Relaxed point defects in Ag3Cu3P2S8 (P1)

Each is one defect in a periodic cell, named by the atoms that it adds and removes. Nearby atoms may have rearranged, and its site needn't be the most stable one. Unless it was free, the lattice is the bulk crystal's, which may come from another functional.

Pd in place of one Ag atom (Ag11Cu12P8PdS32, charge +1), relaxed in r2SCAN:
64
Lattice="6.2533 -6.3033 7.7084 -6.1558 6.42 7.7004 -6.269 -6.31 7.7058" pbc="T T T"
S -0.894 -1.152 2.143
P -0.13 -0.176 3.8
S -0.918 -0.943 5.521
Ag 0.062 -3.321 5.725
Cu -3.199 -0.868 5.781
S -3.763 -3.128 5.994
S 2.523 -3.128 6.002
S -3.716 3.252 5.98
S -3.754 -6.098 7.675
S 2.475 -6.07 7.74
P -3.155 -4.095 7.718
P 3.1 -4.076 7.745
S -3.661 0.292 7.706
P -3.053 2.289 7.679
S -1.108 -4.013 7.823
S -3.963 -3.13 9.37
S 2.264 -3.087 9.368
S -3.852 3.259 9.354
Cu -3.173 -7.292 9.579
Cu 3.062 -7.313 9.628
Cu -3.08 -0.962 9.583
Cu -6.122 3.144 9.608
Cu -6.24 -3.262 9.677
Cu -0.009 -3.217 9.658
S -0.895 -7.469 9.837
S -7.058 -1.096 9.794
S -0.795 -1.07 9.796
S -7.037 -4.484 11.411
S -0.804 -4.505 11.374
S -6.836 1.846 11.381
S -4.304 -6.68 11.503
S 1.927 -6.668 11.537
P -0.162 -6.456 11.493
Ag 2.957 -4.354 11.499
S -4.187 -0.341 11.502
P -6.27 -0.132 11.458
P -0.035 -0.093 11.466
Ag -3.14 1.972 11.491
Ag -3.423 -4.325 11.757
Pd -5.887 -3.531 13.145
S -7.028 -1.059 13.133
S -0.932 -7.246 13.229
S -0.852 -0.88 13.185
Ag 0.115 -3.287 13.337
Ag 0.018 -9.624 13.405
Cu -3.214 -7.158 13.466
Cu -9.281 -0.838 13.474
Cu -3.115 -0.743 13.51
S -3.789 -2.943 13.836
S -7.255 -3.808 15.333
Ag -6.198 0.102 15.282
Ag 0.069 -6.167 15.363
Ag -6.19 -6.116 15.359
S -3.691 -6.009 15.419
S -1.114 -10.308 15.546
P -3.101 -4.014 15.503
S -1.064 -3.864 15.508
S -3.928 -3.058 17.14
Cu -3.105 -7.234 17.307
Cu -6.204 -3.208 17.266
S -6.875 -4.43 19.049
S -4.225 -6.657 19.233
Ag -3.115 -4.387 19.259
Ag -6.15 -6.178 23.067

Pd in place of one Ag atom (Ag11Cu12P8PdS32, charge +3), relaxed in r2SCAN:
64
Lattice="6.2533 -6.3033 7.7084 -6.1558 6.42 7.7004 -6.269 -6.31 7.7058" pbc="T T T"
S -0.874 -1.116 2.161
P -0.086 -0.161 3.833
S -0.888 -0.931 5.553
Ag 0.06 -3.308 5.688
Cu -3.17 -0.873 5.785
S -3.761 -3.132 5.978
S 2.527 -3.13 5.992
S -3.737 3.241 5.957
S -3.736 -6.102 7.672
S 2.493 -6.084 7.711
P -3.156 -4.089 7.702
P 3.103 -4.08 7.727
S -3.695 0.299 7.699
P -3.131 2.306 7.681
S -1.103 -3.989 7.796
S -3.97 -3.117 9.353
S 2.296 -3.096 9.366
S -3.895 3.269 9.356
Cu -3.173 -7.286 9.594
Cu 3.104 -7.285 9.601
Cu 0.012 -3.2 9.612
Cu -3.086 -0.948 9.556
Cu -6.178 3.165 9.649
Cu -6.271 -3.248 9.704
S -0.886 -7.464 9.822
S -7.07 -1.092 9.803
S -0.798 -1.066 9.771
S -0.695 -4.497 11.351
S -6.869 1.837 11.394
S -4.285 -6.697 11.537
S 1.964 -6.71 11.528
P -0.11 -6.473 11.474
S -6.962 -4.465 11.477
Ag -3.235 -4.385 11.518
Ag 3.029 -4.42 11.466
S -4.199 -0.353 11.496
P -6.267 -0.13 11.452
P -0.028 -0.091 11.451
Ag -3.139 1.948 11.484
S -0.905 -7.245 13.21
S -7.037 -1.017 13.175
S -0.835 -0.864 13.174
Pd -6.12 -3.321 13.348
Ag 0.017 -9.647 13.388
Ag 0.068 -3.264 13.353
Cu -3.17 -7.177 13.498
Cu -9.299 -0.866 13.472
Cu -3.098 -0.794 13.484
S -3.764 -3.021 13.722
Ag 0.042 -6.159 15.34
Ag -6.171 0.146 15.324
Ag 0.014 -12.534 15.362
Ag -6.223 -6.024 15.378
S -3.706 -6.009 15.408
P -3.105 -4.01 15.429
S -7.311 -3.751 15.36
S -1.104 -10.268 15.549
S -1.053 -3.865 15.511
S -3.906 -3.03 17.073
Cu -6.176 -3.209 17.247
Cu -3.109 -7.23 17.292
S -6.872 -4.423 19.023
S -4.228 -6.653 19.221
Ag -3.152 -4.363 19.184

Pd in place of one Ag atom (Ag11Cu12P8PdS32, atomic moments summing to 0.9 μB), loosely relaxed in r2SCAN:
64
Lattice="6.2533 -6.3033 7.7084 -6.1558 6.42 7.7004 -6.269 -6.31 7.7058" pbc="T T T"
S -0.895 -1.172 2.139
P -0.129 -0.18 3.792
S -0.915 -0.958 5.517
Ag 0.064 -3.324 5.728
Cu -3.198 -0.87 5.778
S -3.759 -3.133 5.996
S 2.524 -3.127 5.996
S -3.735 3.251 5.977
S -3.761 -6.1 7.679
S 2.469 -6.066 7.734
P -3.151 -4.102 7.721
P 3.102 -4.078 7.736
Ag -6.172 0.093 7.663
S -3.655 0.289 7.704
P -3.059 2.292 7.675
S -1.104 -4.032 7.824
S -3.958 -3.132 9.371
S 2.272 -3.088 9.363
S -3.862 3.244 9.356
Cu -3.18 -7.312 9.574
Cu 3.06 -7.311 9.618
Cu 0.003 -3.206 9.644
Cu -3.086 -0.96 9.587
Cu -6.127 3.134 9.619
Cu -6.229 -3.247 9.67
S -0.893 -7.481 9.835
S -7.06 -1.099 9.797
S -0.793 -1.067 9.794
S -7.012 -4.506 11.397
S -0.785 -4.508 11.357
S -6.833 1.838 11.388
S -4.308 -6.713 11.5
S 1.934 -6.674 11.53
P -0.154 -6.46 11.484
Ag 2.974 -4.359 11.5
S -4.19 -0.343 11.506
P -6.278 -0.138 11.47
P -0.033 -0.082 11.462
Ag -3.12 1.964 11.49
Ag -3.408 -4.337 11.713
Pd -5.867 -3.503 13.147
S -7.041 -1.059 13.137
S -0.932 -7.244 13.22
S -0.846 -0.868 13.183
Ag 0.083 -3.28 13.341
Ag 0.021 -9.623 13.404
Cu -3.212 -7.152 13.47
Cu -9.3 -0.836 13.47
Cu -3.11 -0.717 13.498
S -3.738 -2.954 13.826
Ag -6.203 -6.098 15.345
S -7.271 -3.797 15.321
Ag -6.208 0.066 15.284
S -3.694 -6.012 15.419
S -1.117 -10.304 15.542
P -3.085 -4.016 15.493
S -1.042 -3.907 15.521
S -3.905 -3.071 17.145
Cu -6.183 -3.204 17.223
Cu -3.107 -7.237 17.306
S -6.85 -4.42 19.034
S -4.222 -6.652 19.231
Ag -3.108 -4.37 19.255
Ag -6.167 -6.187 23.091

Pd in place of one Ag atom (Ag11Cu12P8PdS32, charge +2, atomic moments summing to 0.8 μB), relaxed in r2SCAN:
64
Lattice="6.2533 -6.3033 7.7084 -6.1558 6.42 7.7004 -6.269 -6.31 7.7058" pbc="T T T"
S -0.88 -1.118 2.163
P -0.095 -0.143 3.821
S -0.898 -0.923 5.536
Ag 0.071 -3.303 5.704
Cu -3.174 -0.868 5.789
S -3.76 -3.13 5.98
S 2.531 -3.126 5.987
S -3.726 3.241 5.961
S -3.745 -6.101 7.669
S 2.495 -6.082 7.711
P -3.15 -4.09 7.702
P 3.11 -4.079 7.721
S -3.688 0.297 7.705
P -3.113 2.303 7.682
S -1.104 -4.011 7.801
S -3.894 3.274 9.349
S -3.971 -3.118 9.35
S 2.287 -3.091 9.351
Cu -3.175 -7.275 9.591
Cu 3.097 -7.286 9.606
Cu 0.019 -3.2 9.606
Cu -3.085 -0.95 9.568
Cu -6.164 3.168 9.645
Cu -6.251 -3.254 9.668
S -0.893 -7.457 9.837
S -7.072 -1.097 9.797
S -0.803 -1.071 9.782
S -6.984 -4.451 11.443
S -0.695 -4.482 11.363
P -6.273 -0.13 11.446
S -6.869 1.839 11.402
S -4.289 -6.683 11.531
S 1.963 -6.699 11.531
P -0.114 -6.454 11.478
Ag -3.228 -4.375 11.537
Ag 3.013 -4.404 11.457
S -4.201 -0.344 11.497
P -0.034 -0.085 11.451
Ag -3.148 1.962 11.476
S -0.907 -7.245 13.204
S -7.043 -1.032 13.164
S -0.844 -0.864 13.17
Pd -6.101 -3.341 13.328
Ag 0.029 -9.643 13.387
Ag 0.082 -3.26 13.381
Cu -3.17 -7.165 13.486
Cu -9.301 -0.856 13.467
Cu -3.105 -0.786 13.484
S -3.762 -3.014 13.741
Ag 0.052 -6.174 15.341
Ag -6.169 0.121 15.321
Ag 0.014 -12.573 15.365
Ag -6.208 -6.071 15.373
S -3.705 -6.014 15.409
P -3.103 -4.011 15.442
S -7.298 -3.788 15.376
S -1.104 -10.296 15.535
S -1.058 -3.881 15.526
S -3.92 -3.03 17.079
Cu -3.109 -7.226 17.297
Cu -6.185 -3.195 17.263
S -6.881 -4.418 19.033
S -4.229 -6.643 19.222
Ag -3.149 -4.353 19.185

Pt in place of one Ag atom (Ag11Cu12P8PtS32, charge +1), loosely relaxed in r2SCAN:
64
Lattice="6.2533 -6.3033 7.7084 -6.1558 6.42 7.7004 -6.269 -6.31 7.7058" pbc="T T T"
S -0.843 -1.124 2.168
P -0.094 -0.17 3.814
S -0.87 -0.939 5.567
Ag 0.137 -3.305 5.656
Cu -3.148 -0.825 5.797
S 2.637 -3.219 5.973
S -3.701 -3.095 5.96
S -3.71 3.243 5.96
S 2.489 -6.188 7.743
P 3.163 -4.234 7.682
P -3.11 -3.975 7.709
S -3.738 0.318 7.699
P -3.121 2.313 7.703
S -3.829 -6.008 7.845
S -1.073 -4.009 7.802
S 2.408 -3.19 9.325
S -3.938 3.299 9.341
S -3.955 -3.061 9.36
Cu -6.245 -3.256 9.578
Cu 0.112 -3.233 9.593
Cu -3.161 -0.866 9.601
Cu -6.194 3.193 9.61
Cu -3.181 -7.285 9.677
Cu 3.15 -7.33 9.662
S -7.112 -1.147 9.829
S -0.856 -1.13 9.831
S -0.89 -7.4 9.86
S -6.887 1.872 11.342
S -6.875 -4.492 11.418
Ag -3.143 -4.42 11.427
S -0.6 -4.435 11.419
P -0.084 -0.028 11.395
Ag -3.159 1.917 11.364
S 1.994 -6.696 11.541
P -0.075 -6.423 11.52
Ag 3.128 -4.42 11.517
P -6.377 -0.1 11.494
S -4.27 -6.699 11.597
S -4.301 -0.357 11.556
S -0.897 -7.237 13.223
S -7.283 -0.838 13.199
S -0.949 -0.73 13.188
Ag 0.053 -9.588 13.444
Ag -6.204 -3.144 13.427
Cu -3.172 -7.219 13.534
Ag 0.06 -3.049 13.46
Cu -3.213 -0.875 13.522
Cu -9.739 -0.642 13.565
S -3.716 -3.121 13.662
Ag -6.168 0.059 15.344
Ag -6.229 -6.214 15.414
Ag 0.018 -6.248 15.418
S -3.728 -6.028 15.42
P -3.105 -4.033 15.416
S -0.95 -10.671 15.534
S -7.346 -3.926 15.505
S -1.063 -3.935 15.516
S -3.926 -3.041 17.05
Cu -3.123 -7.296 17.249
Cu -6.182 -3.074 17.258
S -6.877 -4.375 19.007
S -4.273 -6.668 19.158
Ag -3.171 -4.358 19.158
Pt -5.784 -5.971 22.333

Pt in place of one Ag atom (Ag11Cu12P8PtS32, charge -1), loosely relaxed in r2SCAN:
64
Lattice="6.2533 -6.3033 7.7084 -6.1558 6.42 7.7004 -6.269 -6.31 7.7058" pbc="T T T"
S -0.874 -1.106 2.1
P -0.091 -0.111 3.768
S -0.93 -1.018 5.428
Ag 0.063 -3.365 5.711
Cu -3.197 -0.89 5.763
S -3.696 3.219 5.946
S -3.736 -3.164 5.986
S 2.533 -3.149 5.973
Ag 0.045 -0.091 7.579
S -3.79 -6.114 7.706
S 2.511 -6.068 7.707
P -3.14 -4.13 7.715
P 3.128 -4.087 7.716
S -3.709 0.265 7.682
P -3.075 2.26 7.67
S -1.085 -4.154 7.801
S -3.93 3.25 9.301
S -3.957 -3.15 9.356
S 2.294 -3.122 9.362
Cu 0.025 -3.222 9.55
Cu -6.202 3.202 9.527
Cu -3.2 -7.334 9.594
Cu 3.081 -7.298 9.602
Cu -3.144 -0.977 9.575
Cu -6.242 -3.261 9.712
S -7.066 -1.099 9.755
S -0.855 -1.121 9.808
S -0.927 -7.495 9.894
S -6.842 1.895 11.296
S -0.689 -4.5 11.353
P -6.317 -0.089 11.416
P -0.072 -0.09 11.44
Ag -3.119 1.97 11.401
S -4.278 -6.713 11.518
S 1.966 -6.671 11.52
P -0.124 -6.463 11.503
Ag 3.188 -4.404 11.474
S -4.233 -0.314 11.485
S -6.813 -4.452 11.557
Ag -3.235 -4.367 11.599
S -7.21 -0.884 13.088
S -0.911 -7.256 13.23
S -0.905 -0.859 13.162
Ag 0.041 -9.666 13.366
Ag 0.095 -3.215 13.358
Cu -3.2 -7.181 13.506
Cu -9.477 -0.816 13.482
Cu -3.194 -0.824 13.487
S -3.876 -3.029 13.713
Pt -6.101 -2.64 14.033
Ag 0.047 -6.23 15.359
S -3.732 -6.027 15.423
S -7.264 -4.051 15.413
P -3.136 -4.019 15.409
Ag -6.13 -0.129 15.391
S -1.095 -10.262 15.541
S -1.082 -3.927 15.451
Cu -6.147 -3.11 17.15
S -3.877 -3.065 17.111
Cu -3.11 -7.268 17.292
S -6.852 -4.427 18.984
S -4.263 -6.662 19.201
Ag -3.114 -4.391 19.201
Ag -6.195 -6.167 23.036

Pt in place of one Ag atom (Ag11Cu12P8PtS32, atomic moments summing to 0.8 μB), loosely relaxed in r2SCAN:
64
Lattice="6.2533 -6.3033 7.7084 -6.1558 6.42 7.7004 -6.269 -6.31 7.7058" pbc="T T T"
S -0.866 -1.131 2.131
P -0.087 -0.131 3.799
S -0.902 -0.982 5.493
Ag 0.038 -3.349 5.678
Cu -3.176 -0.888 5.787
S -3.699 3.224 5.882
S 2.512 -3.162 5.981
S -3.764 -3.146 5.981
P -3.047 2.329 7.614
S -3.818 -6.094 7.718
S 2.528 -6.111 7.705
P -3.163 -4.109 7.703
P 3.122 -4.113 7.705
Ag -6.123 0.006 7.709
Ag 0.008 0.074 7.679
S -3.617 0.316 7.692
S -1.113 -4.091 7.793
S -3.985 -3.121 9.345
S -3.876 3.288 9.267
S 2.282 -3.162 9.357
Cu -6.147 3.2 9.518
Cu -3.17 -7.277 9.596
Cu 3.099 -7.307 9.619
Cu 0.015 -3.245 9.572
Cu -3.156 -0.964 9.597
Cu -6.255 -3.279 9.682
S -7.097 -1.128 9.809
S -0.862 -1.13 9.792
S -0.909 -7.518 9.925
Ag -3.172 -4.527 11.339
S -6.882 1.913 11.276
S -0.651 -4.501 11.383
Ag 3.213 -4.442 11.42
P -6.351 -0.051 11.417
P -0.118 -0.106 11.441
Ag -3.14 2.036 11.4
S -4.283 -6.785 11.545
S 1.984 -6.695 11.54
P -0.098 -6.472 11.532
S -6.796 -4.468 11.535
S -4.268 -0.25 11.479
S -1.013 -0.853 13.144
S -7.245 -0.725 13.177
Ag 0.013 -9.679 13.335
S -0.889 -7.251 13.263
Ag 0.078 -3.147 13.398
Cu -3.178 -7.201 13.531
Cu -3.486 -1.031 13.491
Cu -9.516 -0.817 13.496
S -3.778 -3.287 13.68
Pt -5.854 -2.388 13.883
S -7.196 -3.837 15.241
Ag 0.036 0.103 15.315
S -1.103 -10.281 15.522
S -3.728 -6.089 15.467
P -3.081 -4.114 15.483
S -1.039 -3.999 15.479
Ag -6.118 -0.005 15.531
Cu -6.152 -3.179 17.133
S -3.876 -3.077 17.094
Cu -3.141 -7.324 17.326
S -6.884 -4.436 18.956
S -4.309 -6.665 19.215
Ag -3.162 -4.387 19.226

Pt in place of one Ag atom (Ag11Cu12P8PtS32, charge +3), loosely relaxed in r2SCAN:
64
Lattice="6.2533 -6.3033 7.7084 -6.1558 6.42 7.7004 -6.269 -6.31 7.7058" pbc="T T T"
S -0.879 -1.105 2.192
P -0.081 -0.168 3.87
S -0.897 -0.945 5.577
Ag 0.07 -3.319 5.706
Cu -3.181 -0.883 5.801
S -3.769 -3.141 5.98
S 2.535 -3.141 6
S -3.752 3.228 5.956
Ag -6.236 -6.251 7.675
S -3.735 -6.118 7.667
S 2.488 -6.093 7.72
P -3.161 -4.103 7.7
P 3.102 -4.089 7.738
S -3.705 0.294 7.706
P -3.151 2.297 7.678
S -1.108 -4.011 7.805
S -3.978 -3.131 9.352
S 2.288 -3.101 9.37
S -3.91 3.263 9.354
Cu -3.072 -0.968 9.546
Cu -3.187 -7.288 9.6
Cu 3.102 -7.282 9.614
Cu 0.002 -3.201 9.613
Cu -6.278 -3.277 9.732
Cu -6.199 3.162 9.671
S -0.898 -7.464 9.835
S -7.071 -1.114 9.808
S -0.79 -1.068 9.762
S -0.692 -4.495 11.363
P -6.256 -0.154 11.446
S -6.876 1.806 11.424
S 1.961 -6.722 11.538
P -0.112 -6.474 11.483
S -6.985 -4.448 11.539
Ag -3.22 -4.394 11.491
Ag 3.004 -4.428 11.458
S -4.19 -0.365 11.482
P -0.026 -0.089 11.451
Ag -3.15 1.951 11.488
S -4.281 -6.699 11.555
S -0.908 -7.247 13.219
S -7.015 -1.08 13.187
S -0.852 -0.851 13.172
Ag 0.002 -9.656 13.392
Pt -6.063 -3.356 13.374
Ag 0.042 -3.241 13.369
Cu -3.167 -7.186 13.509
Cu -9.281 -0.899 13.48
Cu -3.115 -0.761 13.476
S -3.789 -3.007 13.732
S -7.298 -3.731 15.333
Ag -6.18 0.129 15.335
Ag 0.029 -6.176 15.354
Ag -6.228 -6.014 15.379
S -3.711 -6.022 15.421
P -3.115 -4.028 15.458
S -1.065 -3.87 15.523
S -1.101 -10.285 15.568
S -3.919 -3.026 17.079
Cu -6.186 -3.206 17.245
Cu -3.113 -7.24 17.307
S -6.879 -4.424 19.014
S -4.227 -6.652 19.231
Ag -3.162 -4.351 19.195

Pt in place of one Ag atom (Ag11Cu12P8PtS32, charge +2, atomic moments summing to 0.8 μB), loosely relaxed in r2SCAN:
64
Lattice="6.2533 -6.3033 7.7084 -6.1558 6.42 7.7004 -6.269 -6.31 7.7058" pbc="T T T"
S -0.879 -1.105 2.178
P -0.097 -0.159 3.852
S -0.907 -0.94 5.557
Ag 0.076 -3.316 5.721
Cu -3.187 -0.879 5.803
S -3.771 -3.137 5.985
S 2.536 -3.14 5.996
S -3.726 3.235 5.955
S -3.748 -6.113 7.67
S 2.487 -6.089 7.727
P -3.161 -4.103 7.705
P 3.106 -4.087 7.736
S -3.683 0.299 7.711
P -3.107 2.299 7.673
S -1.113 -4.025 7.809
S -3.882 3.269 9.349
S -3.983 -3.129 9.353
S 2.28 -3.094 9.359
Cu -3.184 -7.277 9.6
Cu 3.094 -7.29 9.623
Cu 0.009 -3.207 9.609
Cu -3.078 -0.968 9.565
Cu -6.269 -3.265 9.707
Cu -6.162 3.176 9.652
S -0.901 -7.464 9.849
S -7.07 -1.1 9.798
S -0.796 -1.078 9.777
S -0.714 -4.489 11.372
P -6.266 -0.143 11.446
S -6.865 1.822 11.412
S -4.291 -6.687 11.548
S 1.95 -6.714 11.543
P -0.128 -6.462 11.496
S -7.02 -4.441 11.495
Ag -3.252 -4.367 11.545
Ag 2.97 -4.412 11.456
S -4.194 -0.354 11.49
P -0.037 -0.091 11.452
Ag -3.159 1.961 11.482
S -0.918 -7.254 13.222
S -7.024 -1.086 13.162
S -0.857 -0.861 13.173
Pt -6.017 -3.404 13.302
Ag 0.011 -9.656 13.397
Ag 0.076 -3.253 13.38
Cu -3.185 -7.176 13.503
Cu -9.287 -0.874 13.474
Cu -3.122 -0.758 13.487
S -3.803 -2.99 13.771
Ag 0.046 -6.175 15.35
S -7.258 -3.774 15.332
Ag -6.184 0.106 15.325
Ag -6.204 -6.081 15.367
S -3.704 -6.021 15.426
P -3.111 -4.027 15.48
S -1.069 -3.869 15.531
S -1.105 -10.305 15.561
S -3.927 -3.033 17.101
Cu -3.112 -7.237 17.313
Cu -6.193 -3.204 17.261
S -6.889 -4.425 19.027
S -4.231 -6.65 19.233
Ag -3.151 -4.36 19.212
Ag -6.143 -6.163 23.067

Ta in place of one Ag atom (Ag11Cu12P8S32Ta, charge +4), loosely relaxed in r2SCAN:
64
Lattice="6.2533 -6.3033 7.7084 -6.1558 6.42 7.7004 -6.269 -6.31 7.7058" pbc="T T T"
S -0.835 -1.052 2.163
P -0.025 -0.236 3.854
S -0.884 -0.93 5.56
Ag 0.04 -3.331 5.765
Cu -3.179 -0.899 5.804
S -3.344 3.234 5.943
S 2.516 -3.167 5.982
S -3.766 -3.129 6.012
Ag -0.018 -6.306 7.722
S 2.5 -6.164 7.67
P -3.173 -4.1 7.736
P 3.106 -4.145 7.701
S -3.632 0.305 7.709
S -3.801 -6.09 7.772
S -1.127 -4.042 7.835
P -3.058 2.268 7.767
S 2.232 -3.133 9.3
S -3.868 3.3 9.341
S -3.994 -3.106 9.374
Cu -3.081 -1 9.543
Cu 3.09 -7.293 9.607
Cu -6.16 3.247 9.559
Cu -3.141 -7.264 9.668
Cu -0.027 -3.283 9.663
Cu -6.29 -3.152 9.674
S -7.06 -1.016 9.729
S -0.808 -1.133 9.774
S -0.861 -7.49 9.87
Ag 2.958 -4.428 11.312
P -6.212 0.044 11.282
S -6.865 1.968 11.328
S -6.973 -4.421 11.43
S -4.181 -0.187 11.385
P -0.104 -6.481 11.528
S -0.681 -4.503 11.46
Ag -3.198 -4.303 11.52
P -0.078 -0.154 11.452
Ag -3.066 2.075 11.499
S -4.226 -6.651 11.596
S 1.986 -6.707 11.551
S -0.933 -1.028 13.127
S -7.168 -0.78 13.097
S -0.884 -7.308 13.235
Ag 0.371 -3.256 13.363
Ta -6.675 -3.089 13.375
Cu -3.279 -0.875 13.371
Ag 0.024 -9.692 13.476
Cu -3.169 -7.242 13.548
S -4.429 -2.966 13.487
Cu -9.487 -0.726 13.525
Ag 0.101 -6.174 15.27
Ag -6.15 -6.294 15.412
S -3.648 -6.104 15.476
S -1.024 -3.885 15.475
S -1.121 -10.363 15.599
P -3.021 -4.162 15.628
S -7.145 -3.919 15.556
S -3.818 -3.061 17.159
Cu -3.108 -7.358 17.339
Cu -6.05 -3.176 17.412
S -6.85 -4.478 19.095
S -4.247 -6.677 19.216
Ag -3.159 -4.383 19.328
Ag -6.164 -6.16 22.802

Ta in place of one Ag atom (Ag11Cu12P8S32Ta, charge +2), loosely relaxed in r2SCAN:
64
Lattice="6.2533 -6.3033 7.7084 -6.1558 6.42 7.7004 -6.269 -6.31 7.7058" pbc="T T T"
S -0.878 -1.029 2.174
P -0.058 -0.231 3.877
S -0.944 -0.951 5.559
Ag 0.073 -3.339 5.739
Cu -3.243 -0.863 5.806
S -3.811 -3.123 6.024
S 2.525 -3.146 6.007
S -3.69 3.223 5.992
S 2.495 -6.112 7.683
P -3.187 -4.092 7.732
P 3.104 -4.107 7.737
Ag 0.039 0.018 7.695
S -3.76 0.29 7.708
Ag -0.015 -6.273 7.784
S -3.768 -6.097 7.766
S -1.137 -4.005 7.81
P -3.111 2.278 7.759
S -3.99 -3.1 9.379
S 2.276 -3.139 9.379
S -4.01 3.283 9.357
Cu -3.126 -0.946 9.542
Cu 3.087 -7.253 9.592
Cu 0.014 -3.233 9.606
Cu -6.252 3.26 9.583
Cu -3.184 -7.352 9.65
Cu -6.282 -3.137 9.679
S -0.896 -7.52 9.846
S -0.84 -1.111 9.792
S -7.128 -1.034 9.807
S -0.683 -4.526 11.361
Ag -3.181 -4.402 11.436
S -4.244 -0.235 11.434
P -0.081 -0.095 11.442
P -6.291 0.022 11.364
S -6.925 1.946 11.363
Ag -3.135 2.084 11.444
S 1.973 -6.697 11.524
P -0.111 -6.493 11.493
S -6.861 -4.398 11.494
Ag 3.031 -4.367 11.528
S -4.272 -6.712 11.592
S -0.912 -7.306 13.197
S -0.925 -0.88 13.153
S -7.142 -0.823 13.202
Ag 0.121 -3.223 13.336
Ta -6.135 -2.992 13.274
Ag -0.021 -9.723 13.393
Cu -3.216 -0.823 13.4
Cu -3.181 -7.202 13.547
S -3.831 -3.069 13.594
Cu -9.49 -0.848 13.561
S -6.764 -3.784 15.237
Ag 0.015 -6.229 15.293
S -3.684 -6.047 15.462
P -3.044 -4.087 15.545
S -1.019 -3.899 15.475
S -1.116 -10.307 15.586
S -3.785 -3.045 17.146
Cu -3.172 -7.298 17.347
Cu -6.032 -3.159 17.275
S -6.886 -4.432 18.969
S -4.274 -6.654 19.242
Ag -3.201 -4.378 19.349
Ag -6.143 -6.137 22.933

Ta in place of one Ag atom (Ag11Cu12P8S32Ta), loosely relaxed in r2SCAN:
64
Lattice="6.2533 -6.3033 7.7084 -6.1558 6.42 7.7004 -6.269 -6.31 7.7058" pbc="T T T"
S -0.909 -1.087 2.163
P -0.097 -0.286 3.853
S -0.978 -0.97 5.559
Ag 0.061 -3.331 5.777
Cu -3.269 -0.889 5.815
S -3.798 -3.186 6.002
S 2.509 -3.143 6.077
S -3.635 3.165 6.107
S 2.524 -6.172 7.66
P -3.195 -4.113 7.73
S -3.829 0.222 7.718
Ag 0.017 -6.315 7.781
S -3.772 -6.124 7.793
P 3.106 -4.152 7.771
S -1.14 -4.048 7.838
P -3.003 2.182 7.907
S 2.291 -3.205 9.42
S -3.996 -3.142 9.369
S -4.065 3.277 9.395
Cu -3.142 -1 9.531
Cu 3.041 -7.35 9.568
Cu 0.016 -3.263 9.642
Cu -6.285 3.221 9.597
Cu -3.193 -7.376 9.684
Cu -6.276 -3.187 9.724
S -0.898 -7.549 9.844
S -0.841 -1.136 9.785
S -7.058 -1.06 9.855
Ag -3.125 -4.617 11.32
S -4.161 0.069 11.292
S -7.002 -4.523 11.414
S -0.654 -4.54 11.423
P -0.068 -0.139 11.441
P -6.206 0.072 11.361
S -6.929 1.95 11.401
S 1.959 -6.724 11.523
P -0.116 -6.523 11.499
Ag -3.014 2.333 11.492
S -4.302 -6.801 11.641
Ag 2.931 -4.379 11.644
S -4.074 -2.747 12.799
Ta -6.252 -3.008 13.108
S -0.937 -0.903 13.148
S -0.946 -7.343 13.184
S -7.116 -0.797 13.206
Cu -3.204 -0.633 13.25
Ag -0.027 -9.749 13.386
Ag 0.135 -3.26 13.501
Cu -3.21 -7.17 13.637
Cu -9.449 -0.913 13.639
S -6.355 -3.784 15.164
Ag -0.033 -6.209 15.275
Ag -6.117 -6.347 15.375
P -3.188 -4.014 15.487
S -1.078 -3.961 15.546
S -1.11 -10.332 15.591
S -3.616 -6.136 15.596
Cu -5.936 -3.123 17.285
Cu -3.097 -7.324 17.439
S -3.683 -3.146 17.37
S -6.818 -4.464 18.938
S -4.279 -6.806 19.308
Ag -3.174 -4.562 19.4
Ag -6.151 -6.186 22.938

Ta in place of one Ag atom (Ag11Cu12P8S32Ta, charge -2), loosely relaxed in r2SCAN:
64
Lattice="6.2533 -6.3033 7.7084 -6.1558 6.42 7.7004 -6.269 -6.31 7.7058" pbc="T T T"
S -0.795 -1.43 2.26
P -0.075 -0.085 3.746
S -0.821 -1.042 5.482
Ag 0.123 -3.415 5.635
Cu -3.085 -0.979 5.664
S -3.798 -3.212 5.98
S -3.844 3.233 5.993
S 2.567 -3.149 6.069
Ag -6.004 0.279 7.459
S -3.52 0.266 7.595
P -3.067 2.281 7.616
S 2.535 -6.175 7.666
P 3.141 -4.182 7.757
P -3.246 -4.067 7.775
S -1.206 -3.809 7.799
S -4.045 -5.976 7.975
Ag 0.118 -6.003 8.151
S 2.285 -3.169 9.34
S -3.825 3.239 9.29
S -4.004 -3.032 9.398
Cu 3.197 -7.476 9.534
Cu -6.269 -3.051 9.483
Cu -2.943 -1.002 9.497
S -6.988 -0.897 9.488
Cu -3.158 -7.314 9.663
Cu 0.036 -3.383 9.658
S -0.679 -1.157 9.757
S -0.899 -7.569 9.908
Cu -6.069 2.871 9.853
S -4.039 -0.005 11.178
P -6.108 -0.419 11.328
S -0.804 -4.607 11.38
S -7.399 -3.512 11.447
P -0.015 -0.146 11.433
S 1.975 -6.801 11.474
P -0.125 -6.557 11.531
Ag 2.862 -4.512 11.51
S -6.813 1.564 11.519
Ag -2.976 2.266 11.545
S -4.227 -6.878 11.616
Ag -3.492 -4.45 11.612
S -0.931 -0.94 13.11
S -4.323 -2.635 13.239
Ta -6.565 -2.333 13.158
Cu -3.191 -0.655 13.186
S -0.872 -7.305 13.278
Ag -0.033 -9.735 13.426
Ag -0.079 -3.399 13.425
Cu -3.166 -7.164 13.605
Cu -9.728 -0.795 13.81
S -7.52 -0.476 14.008
Ag -6.107 -6.197 15.208
S -7.188 -3.836 15.176
P -3.072 -4.127 15.347
Ag -0.16 -0.287 15.45
S -1.075 -10.521 15.587
S -3.641 -6.167 15.573
S -1.014 -3.886 15.655
Cu -6.091 -3.2 17.047
S -3.84 -3.183 17.105
Cu -3.034 -7.277 17.457
S -6.745 -4.468 18.94
Ag -3.056 -4.488 19.141
S -4.227 -6.762 19.358
